Relaxed structures from a DFT study of an O vacancy holding one H in amorphous In-Zn oxide (In:Zn = 1:5)

They can include metastable forms and reference structures, such as a clean host or a free molecule. Learned potentials proposed many of the starting structures, and made any amorphous part.

A periodic cell (HIn12O77Zn60, charge +1), relaxed in r2SCAN:
150
Lattice="12.3083 0 0 0 12.3083 0 0 0 12.3083" pbc="T T T"
O 1.404 9.668 -0.001
Zn 6.706 0.361 0.126
O 2.918 4.923 0.056
Zn 8.635 10.134 0.137
Zn 7.342 6.56 0.234
O 0.462 0.448 0.302
Zn 6.343 3.216 0.303
O 9.672 5.731 0.374
Zn 9.434 2.044 0.658
O 0.531 6.669 0.983
O 3.045 7.995 1.042
Zn 3.087 10.094 0.958
O 4.992 10.125 0.95
Zn 11.253 11.792 1.121
O 3.23 1.41 1.196
Zn 3.207 3.352 1.414
O 5.007 4.084 1.359
O 7.863 2.909 1.493
In 0.439 8.696 1.628
In 2.42 6.106 1.729
Zn 4.894 7.912 1.732
Zn 8.619 4.625 1.822
O 10.599 7.978 1.784
Zn 1.531 0.594 1.897
O 6.273 0.513 2.031
In 11.249 5.833 1.966
O 10.245 0.917 2.05
O 8.44 10.524 2.063
Zn 6.485 10.511 2.238
O 7.338 6.006 2.254
O 11.861 10.429 2.368
O 1.896 4.242 2.526
O 2.685 11.261 2.526
In 4.357 0.195 2.669
O 10.233 4.173 2.807
Zn 5.573 5.072 2.897
O 6.248 8.635 2.922
Zn 9.983 9.472 2.932
O 4.173 6.428 3.034
Zn 7.01 2.143 3.055
Zn 9.025 12.115 3.09
Zn 11.141 2.254 3.155
Zn 7.803 7.569 3.22
O 0.461 1.029 3.49
O 1.494 8.29 3.468
O 11.944 5.802 4.01
Zn 2.287 10.016 4.034
Zn 12.014 11.476 4.019
O 6.039 3.548 4.145
Zn 1.221 4.587 4.23
O 5.708 11.196 4.222
O 8.126 1.079 4.27
O 10.157 11.021 4.311
O 9.024 8.311 4.441
Zn 3.22 7.245 4.503
O 3.708 0.998 4.64
Zn 5.637 9.206 4.649
Zn 10.425 4.769 4.744
Zn 0.407 7.374 4.826
O 10.843 2.806 5.012
O 3.715 9.062 5.028
O 1.268 11.225 5.237
In 1.672 1.054 5.256
Zn 4.945 2.464 5.364
Zn 7.164 12.107 5.354
O 1.995 6.089 5.451
Zn 9.156 2.087 5.567
O 1.47 3.183 5.563
Zn 6.796 4.787 5.557
Zn 4.575 11.858 5.708
O 11.729 8.63 5.883
In 9.84 9.767 5.947
Zn 8.218 7.314 6.003
O 9.666 5.848 6.192
O 6.47 8.372 6.197
O 5.879 1.074 6.398
O 7.994 3.524 6.375
Zn 12.1 2.691 6.485
H 4.838 4.597 6.566
O 8.052 10.893 6.556
O 4.27 3.815 6.736
Zn 2.44 4.644 6.651
Zn 0.532 10.056 6.744
Zn 5.782 6.686 6.974
Zn 3.791 9.171 6.99
Zn 10.879 7.249 7.061
O 11.186 11.084 7.149
O 0.893 1.19 7.359
O 9.194 1.35 7.385
O 4.784 10.88 7.354
O 9.233 8.275 7.482
Zn 6.625 9.854 7.475
Zn 7.247 1.986 7.57
O 3.901 7.255 7.554
Zn 9.396 11.811 7.738
O 11.041 3.636 7.769
In 9.104 4.546 7.828
O 2.027 9.402 7.816
O 0.108 6.736 8.03
Zn 1.954 7.412 8.126
Zn 5.059 0.361 8.295
O 1.83 4.141 8.415
Zn 0.002 4.855 8.435
Zn 12.227 12.147 8.477
Zn 1.935 2.161 8.712
Zn 10.32 2.087 8.823
Zn 4.61 3.546 8.842
O 6.526 3.372 8.871
O 6.475 6.737 8.872
O 6.834 0.527 9.025
O 3.846 1.707 8.996
Zn 4.554 7.042 9.439
O 6.869 9.433 9.356
O 9.047 5.865 9.488
In 8.388 7.908 9.455
Zn 2.6 10.248 9.494
O 9.447 11.044 9.488
O 9.047 3.248 9.694
Zn 6.998 5.078 9.729
O 0.476 10.738 9.713
Zn 7.525 11.238 9.799
O 11.423 1.008 9.914
O 4.178 5.115 9.948
O 1.803 6.975 10.134
Zn 12.147 7.05 10.086
Zn 7.321 2.092 10.224
Zn 11.039 10.024 10.22
O 3.956 8.826 10.251
O 12.103 5.067 10.401
In 2.037 4.799 10.513
O 10.654 8.142 10.47
O 1.834 2.525 10.731
Zn 9.902 0.127 10.844
O 3.01 11.648 10.803
In 10.136 4.532 10.995
In 3.576 1.292 11.209
In 5.727 9.26 11.358
Zn 1.114 11.404 11.423
O 5.613 1.762 11.528
Zn 0.057 2.029 11.451
Zn 2.524 8.125 11.484
O 8.399 1.091 11.593
O 6.844 4.871 11.627
O 8.144 8.235 11.713
O 7.018 10.924 11.667
Zn 4.821 5.371 11.907
O 10.377 10.857 11.985
O 10.91 3.011 12.21
O 5.521 7.279 12.239
Zn 9.993 7.7 12.255

A periodic cell (HIn12O77Zn60, charge +1), relaxed in HSE06:
150
Lattice="12.3083 0 0 0 12.3083 0 0 0 12.3083" pbc="T T T"
O 2.902 4.93 0.043
O 1.41 9.665 0.018
Zn 6.69 0.357 0.124
Zn 8.625 10.134 0.14
Zn 7.326 6.564 0.224
O 0.461 0.442 0.302
Zn 6.338 3.217 0.314
O 9.703 5.718 0.366
Zn 9.424 2.039 0.659
O 4.997 10.106 0.944
O 0.531 6.678 1.01
O 3.044 7.988 1.048
Zn 3.094 10.082 0.98
Zn 11.251 11.789 1.117
O 3.224 1.417 1.202
O 4.991 4.094 1.342
Zn 3.193 3.359 1.404
O 7.86 2.914 1.498
In 0.436 8.698 1.634
In 2.421 6.103 1.712
Zn 4.896 7.905 1.725
Zn 8.628 4.631 1.805
O 10.604 7.977 1.78
Zn 1.53 0.594 1.893
O 6.245 0.515 2.034
In 11.25 5.849 1.975
O 10.246 0.918 2.051
O 8.432 10.519 2.068
O 7.342 6.009 2.244
Zn 6.474 10.506 2.25
O 11.861 10.427 2.363
O 1.897 4.258 2.518
O 2.704 11.269 2.53
In 4.343 0.222 2.671
O 10.239 4.196 2.801
Zn 5.57 5.064 2.884
O 6.234 8.632 2.933
Zn 9.982 9.468 2.933
O 4.164 6.42 3.022
Zn 7.024 2.132 3.059
Zn 9.043 12.105 3.095
Zn 11.142 2.257 3.152
Zn 7.787 7.574 3.22
O 0.467 1.028 3.495
O 1.486 8.31 3.467
O 11.945 5.806 4.009
Zn 2.293 10.023 4.038
Zn 12.019 11.473 4.011
O 6.037 3.538 4.14
Zn 1.23 4.596 4.224
O 5.715 11.196 4.228
O 8.137 1.069 4.273
O 10.167 11.006 4.315
O 9.017 8.309 4.441
Zn 3.217 7.245 4.486
O 3.698 0.997 4.641
Zn 10.434 4.775 4.745
Zn 5.634 9.208 4.659
Zn 0.411 7.376 4.819
O 10.841 2.809 5.005
O 3.712 9.057 5.029
O 1.271 11.233 5.235
In 1.669 1.054 5.251
Zn 4.942 2.461 5.365
O 2.003 6.084 5.443
Zn 7.169 12.105 5.357
O 1.469 3.175 5.55
Zn 9.162 2.084 5.575
Zn 6.814 4.77 5.552
Zn 4.585 11.86 5.703
O 11.723 8.624 5.883
In 9.845 9.763 5.947
Zn 8.228 7.331 6.014
O 9.671 5.851 6.198
O 6.468 8.376 6.206
O 5.882 1.074 6.397
O 8.014 3.525 6.39
Zn 12.101 2.693 6.477
Zn 2.443 4.631 6.64
H 4.834 4.591 6.556
O 8.063 10.885 6.551
O 4.274 3.814 6.73
Zn 0.526 10.055 6.733
Zn 5.775 6.705 6.995
Zn 3.779 9.173 6.988
Zn 10.875 7.257 7.074
O 11.183 11.077 7.15
O 0.897 1.189 7.345
O 9.198 1.343 7.387
O 4.783 10.882 7.35
O 9.233 8.285 7.496
Zn 6.632 9.858 7.48
Zn 7.255 1.986 7.574
O 3.894 7.264 7.571
Zn 9.395 11.804 7.734
O 11.049 3.645 7.762
In 9.122 4.556 7.823
O 2.022 9.414 7.817
O 0.107 6.736 8.035
Zn 1.948 7.433 8.151
Zn 5.068 0.361 8.291
O 1.831 4.141 8.41
Zn 0.01 4.856 8.442
Zn 12.217 12.15 8.479
Zn 1.944 2.162 8.702
Zn 10.312 2.106 8.818
Zn 4.618 3.541 8.844
O 6.529 3.364 8.877
O 6.478 6.731 8.89
O 6.837 0.516 9.024
O 3.849 1.704 8.996
Zn 4.554 7.041 9.445
O 6.872 9.426 9.363
O 9.052 5.869 9.475
In 8.371 7.896 9.455
Zn 2.596 10.26 9.496
O 9.446 11.057 9.49
O 9.051 3.271 9.691
Zn 7.015 5.066 9.735
O 0.471 10.745 9.72
Zn 7.529 11.23 9.814
O 11.413 1.018 9.9
O 4.172 5.108 9.95
O 1.807 6.967 10.144
Zn 12.149 7.038 10.085
Zn 7.31 2.076 10.223
Zn 11.029 10.026 10.225
O 3.95 8.836 10.261
O 12.107 5.057 10.403
In 2.042 4.797 10.502
O 10.672 8.143 10.476
O 1.844 2.526 10.73
Zn 9.9 0.132 10.841
O 3.008 11.667 10.803
In 10.149 4.524 10.992
In 3.571 1.297 11.2
Zn 0.058 2.018 11.443
In 5.713 9.264 11.356
Zn 1.122 11.394 11.43
O 5.595 1.762 11.537
Zn 2.522 8.125 11.492
O 8.388 1.089 11.594
O 6.842 4.868 11.631
O 8.157 8.223 11.708
O 7.003 10.914 11.671
Zn 4.816 5.366 11.902
O 10.363 10.866 11.985
O 10.899 2.994 12.19
O 5.515 7.288 12.222
Zn 9.998 7.681 12.245

A periodic cell (HIn12O77Zn60, charge +1), relaxed in r2SCAN:
150
Lattice="12.3083 0 0 0 12.3083 0 0 0 12.3083" pbc="T T T"
Zn 6.721 0.35 0.133
O 2.885 4.826 0.08
Zn 7.334 6.555 0.234
Zn 8.647 10.13 0.161
Zn 6.354 3.225 0.329
O 0.44 0.462 0.352
O 9.68 5.727 0.376
Zn 3.169 10.521 0.581
Zn 9.441 2.05 0.695
O 5.029 10.092 0.868
O 0.521 6.637 0.993
O 3.049 7.85 1.103
Zn 11.241 11.775 1.168
O 3.236 1.43 1.257
O 5.037 4.181 1.365
O 7.853 2.891 1.537
Zn 3.284 3.341 1.46
Zn 4.88 8.176 1.487
In 0.531 8.682 1.637
In 2.39 6.047 1.73
Zn 8.614 4.619 1.826
O 10.634 7.974 1.789
Zn 1.535 0.585 1.932
O 6.282 0.443 2.047
In 11.219 5.841 1.98
O 10.217 0.884 2.08
O 8.411 10.449 2.096
O 7.337 6.012 2.245
Zn 6.459 10.531 2.274
O 11.923 10.406 2.364
O 2.741 11.254 2.438
In 4.36 0.243 2.734
O 10.221 4.166 2.82
O 2.203 4.312 2.753
O 6.11 8.562 2.945
Zn 5.7 4.939 2.98
Zn 9.996 9.409 2.95
Zn 7.033 2.094 3.107
Zn 9.021 12.049 3.12
Zn 11.11 2.207 3.197
Zn 7.751 7.573 3.232
H 5.057 7.146 3.414
O 0.449 1.003 3.514
O 4.413 6.409 3.474
O 1.527 8.24 3.503
O 11.975 5.759 4.002
Zn 2.334 10.011 3.951
Zn 12.023 11.423 4.031
O 6.004 3.417 4.177
O 5.726 11.181 4.237
O 8.165 1.037 4.298
Zn 1.239 4.586 4.344
O 10.172 10.935 4.302
O 8.982 8.258 4.457
O 3.69 0.935 4.688
Zn 10.417 4.753 4.747
Zn 3.134 7.265 4.734
Zn 5.623 9.232 4.707
Zn 0.365 7.354 4.821
O 10.847 2.796 5.034
O 3.696 9.095 5.076
O 1.292 11.177 5.207
In 1.653 1.012 5.286
Zn 7.174 12.109 5.4
Zn 4.855 2.426 5.466
Zn 9.134 2.12 5.593
O 1.53 3.141 5.603
O 1.948 6.069 5.604
Zn 4.581 11.819 5.745
Zn 6.418 4.621 5.854
O 11.709 8.595 5.888
Zn 8.17 7.197 6.012
In 9.816 9.705 5.957
O 9.695 5.808 6.207
O 6.453 8.359 6.209
O 5.889 1.022 6.432
O 7.932 3.495 6.43
Zn 12.134 2.712 6.493
Zn 2.723 4.586 6.64
O 8.08 10.879 6.571
O 4.525 3.885 6.711
Zn 0.544 10.019 6.717
Zn 5.758 6.689 7.061
Zn 10.87 7.206 7.082
Zn 3.777 9.203 7.06
O 11.213 11.047 7.145
O 0.901 1.162 7.375
O 9.232 1.342 7.396
O 4.81 10.865 7.398
O 9.213 8.224 7.478
Zn 6.646 9.837 7.468
Zn 7.263 1.965 7.611
O 3.888 7.283 7.596
Zn 9.449 11.805 7.715
O 11.07 3.635 7.78
In 9.101 4.515 7.835
O 1.999 9.393 7.85
O 0.096 6.744 8.078
Zn 1.94 7.38 8.104
Zn 5.091 0.36 8.31
O 1.895 4.137 8.389
Zn 0.067 4.845 8.406
Zn 12.232 12.126 8.477
Zn 1.973 2.161 8.688
Zn 4.654 3.581 8.703
Zn 10.369 2.077 8.825
O 6.558 3.359 8.944
O 3.865 1.675 9.031
O 6.451 6.775 8.968
O 6.859 0.54 9.06
O 6.935 9.453 9.341
O 9.046 5.84 9.495
Zn 4.502 7.019 9.49
In 8.407 7.874 9.455
O 9.508 11.062 9.485
Zn 2.515 10.165 9.608
O 9.097 3.222 9.71
O 0.506 10.736 9.749
Zn 6.982 5.085 9.751
Zn 7.594 11.261 9.787
O 11.454 0.987 9.934
O 4.199 5.083 9.975
Zn 12.18 7.018 10.119
O 1.846 6.95 10.162
Zn 11.037 10.002 10.225
Zn 7.357 2.105 10.265
O 3.941 8.862 10.284
O 12.134 5.031 10.392
In 2.064 4.758 10.5
O 10.683 8.124 10.488
O 1.833 2.49 10.723
Zn 9.922 0.137 10.866
In 10.161 4.523 10.997
O 3.014 11.601 11.093
In 3.584 1.318 11.224
In 5.82 9.25 11.237
Zn 0.061 2.036 11.463
Zn 2.562 8.077 11.546
Zn 0.991 11.399 11.478
O 8.42 1.093 11.625
O 5.612 1.758 11.591
O 7.062 10.932 11.648
O 6.874 4.859 11.652
O 8.15 8.233 11.718
Zn 4.817 5.35 11.918
O 10.392 10.853 12.003
O 5.523 7.286 12.143
O 10.922 3.011 12.246
Zn 10.003 7.696 12.265
O 1.464 9.634 12.302

A periodic cell (HIn12O77Zn60, charge +1), relaxed in HSE06:
150
Lattice="12.3083 0 0 0 12.3083 0 0 0 12.3083" pbc="T T T"
O 2.867 4.786 0.046
O 1.484 9.63 0.026
Zn 6.706 0.352 0.135
Zn 7.323 6.556 0.225
Zn 8.639 10.13 0.165
Zn 6.344 3.228 0.338
O 0.44 0.456 0.353
O 9.698 5.714 0.363
Zn 3.185 10.538 0.59
Zn 9.432 2.043 0.691
O 5.025 10.057 0.874
O 0.472 6.657 0.979
O 3.046 7.789 1.112
Zn 11.238 11.776 1.166
O 3.239 1.431 1.271
O 5.023 4.198 1.355
O 7.848 2.89 1.536
Zn 3.288 3.338 1.462
Zn 4.869 8.143 1.506
In 2.318 6.004 1.644
In 0.519 8.688 1.645
Zn 8.618 4.617 1.808
O 10.617 7.978 1.791
Zn 1.537 0.589 1.929
In 11.19 5.87 1.994
O 6.257 0.442 2.053
O 10.217 0.887 2.083
O 8.406 10.45 2.101
O 7.353 6.018 2.231
Zn 6.449 10.523 2.279
O 11.916 10.405 2.361
O 2.757 11.269 2.445
In 4.352 0.262 2.748
O 2.183 4.32 2.723
O 10.221 4.188 2.815
Zn 5.704 4.944 2.967
O 6.111 8.566 2.956
Zn 9.988 9.411 2.96
Zn 7.047 2.086 3.111
Zn 9.037 12.044 3.129
Zn 11.115 2.213 3.192
Zn 7.747 7.577 3.231
O 0.454 1.004 3.516
O 4.484 6.432 3.505
H 5.135 7.157 3.469
O 1.509 8.266 3.498
O 11.976 5.768 3.987
Zn 2.33 10.025 3.954
Zn 12.022 11.424 4.028
O 6.017 3.42 4.169
O 5.724 11.189 4.244
O 8.172 1.028 4.304
Zn 1.249 4.597 4.33
O 10.176 10.924 4.316
O 8.975 8.253 4.469
O 3.685 0.947 4.692
Zn 10.43 4.758 4.747
Zn 3.132 7.271 4.665
Zn 5.614 9.241 4.714
Zn 0.372 7.354 4.821
O 10.846 2.798 5.026
O 3.685 9.1 5.068
O 1.288 11.192 5.208
In 1.654 1.018 5.277
Zn 7.177 12.106 5.405
Zn 4.872 2.441 5.468
Zn 9.145 2.11 5.603
O 1.525 3.139 5.584
O 1.962 6.073 5.567
Zn 4.588 11.831 5.745
Zn 6.464 4.631 5.842
O 11.702 8.589 5.891
Zn 8.166 7.19 6.022
In 9.811 9.693 5.962
O 9.721 5.807 6.218
O 6.434 8.381 6.225
O 5.894 1.025 6.433
O 7.96 3.495 6.443
Zn 12.137 2.712 6.483
Zn 2.726 4.594 6.625
O 8.086 10.871 6.571
O 4.524 3.89 6.709
Zn 0.537 10.017 6.707
Zn 3.766 9.201 7.045
Zn 5.75 6.71 7.069
Zn 10.867 7.218 7.1
O 11.207 11.033 7.159
O 0.906 1.158 7.357
O 9.237 1.331 7.4
O 4.799 10.872 7.397
O 9.201 8.226 7.49
Zn 6.642 9.847 7.48
Zn 7.275 1.967 7.616
O 3.881 7.291 7.615
Zn 9.443 11.792 7.719
O 11.079 3.638 7.774
In 9.123 4.524 7.83
O 1.997 9.41 7.852
O 0.101 6.746 8.085
Zn 1.939 7.409 8.142
Zn 5.104 0.36 8.308
O 1.895 4.133 8.375
Zn 0.071 4.851 8.404
Zn 12.226 12.125 8.479
Zn 1.984 2.157 8.671
Zn 4.663 3.58 8.691
Zn 10.361 2.092 8.821
O 6.56 3.349 8.947
O 3.868 1.667 9.031
O 6.453 6.769 8.983
O 6.866 0.527 9.061
In 8.375 7.86 9.45
O 6.923 9.447 9.359
O 9.049 5.843 9.484
Zn 4.507 7.019 9.492
O 9.497 11.063 9.493
Zn 2.517 10.177 9.61
O 9.1 3.244 9.706
Zn 6.999 5.071 9.754
O 0.508 10.742 9.761
Zn 7.589 11.25 9.814
O 11.442 0.99 9.919
O 4.195 5.079 9.97
Zn 12.188 7.002 10.127
O 1.856 6.939 10.179
Zn 11.029 10.002 10.227
Zn 7.35 2.092 10.262
O 3.937 8.874 10.3
O 12.14 5.016 10.388
In 2.073 4.747 10.469
O 10.711 8.124 10.498
O 1.838 2.477 10.709
Zn 9.921 0.135 10.862
In 10.176 4.515 10.993
O 3.019 11.616 11.11
In 3.58 1.323 11.211
In 5.809 9.245 11.25
Zn 0.061 2.021 11.451
Zn 1.001 11.384 11.491
O 8.409 1.086 11.623
O 5.592 1.758 11.601
Zn 2.571 8.081 11.558
O 6.867 4.854 11.653
O 8.158 8.224 11.708
O 7.041 10.921 11.666
Zn 4.813 5.346 11.907
O 10.383 10.858 12.005
O 5.517 7.29 12.138
O 10.911 2.993 12.223
Zn 10.005 7.678 12.251

A periodic cell (HIn12O77Zn60, charge +1), relaxed in r2SCAN:
150
Lattice="12.3083 0 0 0 12.3083 0 0 0 12.3083" pbc="T T T"
O 2.918 4.917 0.036
Zn 6.714 0.348 0.116
Zn 8.665 10.092 0.127
Zn 7.333 6.564 0.227
O 0.472 0.436 0.305
Zn 6.34 3.203 0.305
O 9.704 5.705 0.369
Zn 9.444 2.029 0.655
O 4.979 10.113 0.91
O 0.527 6.671 0.959
O 3.042 7.995 1.024
Zn 3.078 10.103 0.975
Zn 11.261 11.775 1.12
O 3.236 1.412 1.208
O 4.998 4.073 1.346
Zn 3.196 3.353 1.412
O 7.871 2.895 1.482
In 0.425 8.692 1.617
In 2.418 6.106 1.703
Zn 4.89 7.909 1.706
Zn 8.621 4.621 1.813
O 10.596 7.963 1.782
Zn 1.542 0.577 1.899
O 6.288 0.469 2.025
O 10.244 0.894 2.049
In 11.266 5.809 1.958
O 8.45 10.503 2.048
Zn 6.495 10.533 2.133
O 7.327 6.005 2.216
O 11.869 10.424 2.373
O 1.895 4.254 2.521
O 2.718 11.276 2.544
In 4.366 0.257 2.732
O 10.233 4.154 2.805
Zn 5.569 5.06 2.88
O 6.232 8.676 2.893
Zn 9.954 9.422 2.942
O 4.179 6.433 3.014
Zn 7.033 2.125 3.052
Zn 11.148 2.23 3.147
Zn 9.031 12.086 3.094
Zn 7.723 7.529 3.268
O 0.463 1.008 3.49
O 1.488 8.286 3.456
O 11.973 5.783 3.988
Zn 2.255 10.023 4.021
Zn 11.99 11.456 4.033
O 6.079 3.546 4.114
Zn 1.266 4.591 4.25
O 8.154 1.072 4.272
O 10.135 10.958 4.311
O 5.656 11.295 4.257
Zn 3.204 7.241 4.473
O 8.943 8.258 4.487
Zn 5.545 9.344 4.538
O 3.721 1.103 4.676
Zn 10.469 4.736 4.731
Zn 0.407 7.36 4.819
O 10.885 2.774 5.011
O 3.685 9.061 5.014
In 1.68 1.056 5.247
O 1.254 11.22 5.242
Zn 6.954 4.798 5.409
Zn 7.15 12.154 5.367
Zn 4.981 2.658 5.512
O 2.009 6.096 5.465
Zn 9.193 2.074 5.58
O 1.538 3.191 5.581
Zn 4.562 11.986 5.764
O 11.697 8.609 5.856
In 9.769 9.701 5.943
Zn 8.118 7.104 5.989
O 9.763 5.773 6.206
O 6.385 8.528 6.161
O 5.877 1.144 6.428
O 8.02 3.502 6.382
Zn 12.153 2.712 6.48
H 5.69 7.949 6.512
Zn 2.619 4.637 6.629
O 8.021 10.902 6.554
Zn 0.496 10.026 6.722
O 4.516 4.143 6.786
Zn 10.866 7.22 7.027
Zn 3.729 9.223 6.96
O 11.161 11.04 7.149
Zn 5.447 5.885 7.166
O 0.907 1.175 7.354
O 9.21 1.329 7.396
O 9.145 8.18 7.422
O 4.747 10.921 7.368
O 3.933 7.266 7.507
Zn 6.586 9.978 7.529
Zn 7.276 1.986 7.59
Zn 9.402 11.788 7.732
O 11.086 3.6 7.789
In 9.147 4.515 7.83
O 1.998 9.384 7.802
O 0.107 6.747 8.012
Zn 1.967 7.385 8.085
Zn 5.061 0.393 8.34
O 1.869 4.152 8.379
Zn 0.044 4.861 8.389
Zn 12.234 12.125 8.453
Zn 1.945 2.173 8.693
Zn 10.352 2.062 8.827
Zn 4.635 3.571 8.78
O 6.425 6.596 8.758
O 6.553 3.329 8.913
O 6.847 0.475 9.032
O 3.855 1.743 8.991
Zn 4.573 7.091 9.423
In 8.388 7.874 9.42
O 6.853 9.378 9.352
O 9.03 5.843 9.493
Zn 2.579 10.249 9.477
O 9.45 11.001 9.481
O 9.085 3.231 9.697
O 0.484 10.723 9.703
Zn 7.047 5.037 9.757
Zn 7.546 11.197 9.822
O 11.439 0.968 9.916
O 4.186 5.14 9.924
O 1.816 6.981 10.107
Zn 12.16 7.043 10.059
Zn 7.339 2.054 10.233
O 3.949 8.839 10.225
Zn 11.056 9.998 10.212
O 12.124 5.06 10.369
In 2.056 4.8 10.481
O 10.658 8.119 10.452
O 1.837 2.524 10.718
Zn 9.918 0.096 10.837
O 3.006 11.667 10.767
In 10.177 4.512 10.991
In 3.576 1.303 11.207
In 5.711 9.26 11.348
Zn 0.074 2.011 11.445
Zn 1.121 11.408 11.41
O 5.619 1.741 11.532
Zn 2.514 8.133 11.469
O 8.417 1.062 11.589
O 6.842 4.864 11.643
O 8.158 8.206 11.688
O 7.035 10.893 11.681
Zn 4.82 5.362 11.879
O 10.398 10.83 11.978
O 10.93 2.988 12.214
O 5.514 7.28 12.207
Zn 10.002 7.666 12.241
O 1.408 9.676 12.307

A periodic cell (HIn12O77Zn60, charge +1), relaxed in HSE06:
150
Lattice="12.3083 0 0 0 12.3083 0 0 0 12.3083" pbc="T T T"
O 2.905 4.923 0.024
O 1.411 9.67 0.017
Zn 6.702 0.343 0.118
Zn 8.657 10.088 0.127
Zn 7.32 6.572 0.217
O 0.472 0.43 0.305
Zn 6.337 3.205 0.313
O 9.734 5.69 0.36
Zn 9.436 2.024 0.653
O 4.979 10.106 0.908
O 0.528 6.679 0.985
O 3.041 7.987 1.03
Zn 3.08 10.089 0.998
Zn 11.26 11.772 1.117
O 3.235 1.417 1.214
O 4.985 4.084 1.328
Zn 3.188 3.358 1.403
O 7.87 2.9 1.485
In 0.42 8.692 1.624
In 2.419 6.102 1.687
Zn 4.892 7.9 1.701
Zn 8.63 4.627 1.794
O 10.599 7.961 1.779
Zn 1.542 0.579 1.897
O 6.262 0.475 2.028
In 11.266 5.826 1.968
O 10.245 0.896 2.05
Zn 6.486 10.528 2.146
O 8.443 10.497 2.051
O 7.332 6.008 2.208
O 11.868 10.421 2.369
O 1.9 4.268 2.515
O 2.73 11.283 2.548
In 4.355 0.271 2.731
O 10.239 4.177 2.798
Zn 5.568 5.056 2.864
O 6.217 8.675 2.903
Zn 9.95 9.417 2.944
O 4.171 6.426 3.002
Zn 7.046 2.116 3.054
Zn 11.149 2.237 3.143
Zn 9.048 12.076 3.097
Zn 7.704 7.533 3.271
O 0.467 1.01 3.494
O 1.477 8.303 3.456
O 11.976 5.786 3.986
Zn 2.255 10.03 4.024
Zn 11.991 11.455 4.026
O 6.077 3.539 4.107
Zn 1.278 4.6 4.245
O 8.164 1.063 4.275
O 10.141 10.944 4.317
O 5.661 11.295 4.254
Zn 3.2 7.245 4.455
O 8.931 8.26 4.493
Zn 5.54 9.345 4.549
O 3.709 1.097 4.671
Zn 10.479 4.742 4.732
Zn 0.41 7.36 4.816
O 10.884 2.778 5.005
O 3.679 9.061 5.012
In 1.678 1.056 5.241
O 1.252 11.228 5.24
Zn 6.966 4.775 5.405
Zn 7.154 12.151 5.367
Zn 4.983 2.66 5.511
O 2.019 6.095 5.459
Zn 9.2 2.07 5.587
O 1.542 3.184 5.569
Zn 4.571 11.989 5.752
O 11.687 8.6 5.86
In 9.768 9.693 5.942
Zn 8.123 7.116 6.006
O 9.768 5.778 6.213
O 6.361 8.533 6.176
O 5.878 1.144 6.424
O 8.039 3.503 6.395
Zn 12.157 2.713 6.472
H 5.661 7.971 6.536
O 8.027 10.894 6.55
Zn 2.627 4.629 6.62
Zn 0.487 10.023 6.711
O 4.527 4.147 6.785
Zn 10.86 7.229 7.049
Zn 3.717 9.228 6.955
O 11.155 11.033 7.15
Zn 5.454 5.899 7.177
O 0.912 1.174 7.34
O 9.213 1.323 7.399
O 9.138 8.19 7.438
O 4.741 10.928 7.361
O 3.944 7.276 7.517
Zn 6.584 9.986 7.53
Zn 7.284 1.988 7.591
Zn 9.397 11.78 7.728
O 11.095 3.609 7.78
In 9.168 4.524 7.824
O 1.993 9.392 7.801
O 0.11 6.744 8.016
Zn 1.966 7.402 8.106
Zn 5.068 0.393 8.333
O 1.877 4.149 8.377
Zn 0.057 4.86 8.395
Zn 12.223 12.128 8.453
Zn 1.955 2.172 8.684
Zn 10.344 2.081 8.821
Zn 4.641 3.568 8.775
O 6.433 6.591 8.787
O 6.555 3.316 8.919
O 6.849 0.459 9.028
O 3.858 1.738 8.992
Zn 4.573 7.091 9.431
In 8.341 7.851 9.412
O 6.844 9.378 9.358
O 9.04 5.849 9.478
Zn 2.57 10.259 9.479
O 9.448 11.014 9.484
O 9.089 3.259 9.692
O 0.481 10.731 9.708
Zn 7.07 5.014 9.764
Zn 7.551 11.188 9.839
O 11.43 0.979 9.901
O 4.186 5.134 9.924
O 1.831 6.969 10.113
Zn 12.173 7.028 10.059
Zn 7.321 2.032 10.232
O 3.942 8.849 10.234
Zn 11.046 9.997 10.217
O 12.135 5.046 10.37
In 2.067 4.795 10.471
O 10.697 8.12 10.468
O 1.849 2.523 10.718
Zn 9.918 0.1 10.833
O 3.004 11.684 10.766
In 10.195 4.505 10.987
In 3.574 1.306 11.198
Zn 0.077 1.999 11.437
In 5.69 9.271 11.35
Zn 1.128 11.397 11.418
O 5.604 1.739 11.541
Zn 2.512 8.13 11.477
O 8.406 1.059 11.587
O 6.842 4.864 11.648
O 8.174 8.193 11.673
O 7.02 10.883 11.688
Zn 4.819 5.359 11.874
O 10.385 10.841 11.978
O 10.92 2.971 12.192
O 5.51 7.293 12.191
Zn 10.011 7.644 12.227
